Relaxed structures: Pm-3m HoTl(110) on Im-3m W(100)

3 cells of HoTl(110) on 6 of W(100), with [1-11] along [001]; the film is strained by +3.7% and −2.2% in the plane and −1.1% along its normal. The learned potential PET-MAD placed the film on the substrate, for up to three pairs of terminations. DFT then relaxed up to 6 Å on each side of the interface, with the rest of the substrate held and the rest of the film rigid, and the same atoms of each slab alone.

The interface (15 Ho, 15 Tl and 48 W atoms), relaxed in r2SCAN+rVV10:
78
Lattice="6.3177 0 0 0 9.4765 0 0 0 38.4" pbc="T T F"
W 1.586 1.579 7.32
W 4.745 1.579 7.32
W 1.586 4.738 7.32
W 4.745 4.738 7.32
W 1.586 7.897 7.32
W 4.745 7.897 7.32
W 0.002 0.001 8.715
W 3.161 0.001 8.715
W 0.002 3.159 8.715
W 3.161 3.159 8.715
W 0.002 6.318 8.715
W 3.161 6.318 8.715
W 1.58 1.579 10.366
W 4.739 1.579 10.366
W 1.58 4.738 10.366
W 4.739 4.738 10.366
W 1.58 7.897 10.366
W 4.739 7.897 10.366
W 0 0 11.909
W 3.159 0 11.909
W 0 3.159 11.909
W 3.159 3.159 11.909
W 0 6.318 11.909
W 3.159 6.318 11.909
W 1.579 1.579 13.503
W 4.738 1.579 13.511
W 1.577 4.742 13.509
W 4.737 4.74 13.509
W 1.581 7.894 13.509
W 4.739 7.896 13.509
W 3.153 3.165 15.058
W 6.314 3.163 15.058
W 3.161 6.318 15.077
W 6.315 6.318 15.077
W 0.005 9.471 15.058
W 3.162 9.473 15.058
W 4.738 1.579 16.64
W 1.579 1.579 16.669
W 1.562 4.746 16.659
W 4.728 4.738 16.701
W 1.596 7.89 16.658
W 4.748 7.897 16.701
W 0.037 0.009 18.127
W 3.186 0.03 18.147
W 6.289 3.128 18.146
W 3.121 3.15 18.127
W 0.069 6.332 18.189
W 3.09 6.304 18.189
Tl 4.737 1.579 20.211
Tl 1.464 4.621 20.176
Ho 4.605 4.677 20.217
Tl 1.695 8.013 20.175
Ho 4.872 7.959 20.218
Ho 1.579 1.579 20.272
Ho 1.582 6.316 22.735
Ho 3.502 0.067 22.906
Ho 5.971 3.087 22.906
Tl 2.817 3.232 22.934
Tl 0.338 9.399 22.933
Tl 4.74 6.316 22.996
Ho 1.58 1.577 25.545
Tl 4.739 1.577 25.545
Tl 0.527 4.736 25.545
Ho 3.686 4.736 25.545
Tl 2.633 7.895 25.545
Ho 5.792 7.895 25.545
Tl 2.638 3.156 28.185
Ho 5.795 3.158 28.181
Ho 1.584 6.316 28.181
Tl 4.744 6.315 28.185
Tl 0.532 9.474 28.185
Ho 3.689 9.475 28.181
Ho 1.581 1.572 30.85
Ho 3.687 4.731 30.85
Ho 5.793 7.89 30.85
Tl 4.742 1.571 30.939
Tl 0.531 4.73 30.939
Tl 2.637 7.889 30.939

The strained slab of Pm-3m HoTl(110) alone (15 Ho and 15 Tl atoms), relaxed in r2SCAN+rVV10:
30
Lattice="6.3177 0 0 0 9.4765 0 0 0 24" pbc="T T F"
Tl 4.908 1.438 6.591
Tl 0.704 4.602 6.592
Tl 2.804 7.752 6.591
Ho 1.742 1.463 6.743
Ho 3.858 4.616 6.741
Ho 5.955 7.781 6.746
Tl 2.74 3.081 9.373
Ho 5.899 3.078 9.372
Ho 1.685 6.237 9.37
Tl 4.843 6.238 9.373
Tl 0.632 9.398 9.374
Ho 3.789 9.396 9.372
Ho 1.651 1.527 11.987
Tl 4.81 1.527 11.987
Tl 0.599 4.686 11.987
Ho 3.757 4.686 11.987
Tl 2.704 7.845 11.987
Ho 5.863 7.845 11.987
Tl 2.709 3.106 14.627
Ho 5.867 3.108 14.622
Ho 1.655 6.266 14.622
Tl 4.815 6.265 14.627
Tl 0.603 9.424 14.627
Ho 3.761 9.425 14.622
Ho 1.652 1.522 17.291
Ho 3.758 4.681 17.291
Ho 5.864 7.84 17.291
Tl 4.814 1.521 17.38
Tl 0.602 4.68 17.38
Tl 2.708 7.839 17.38
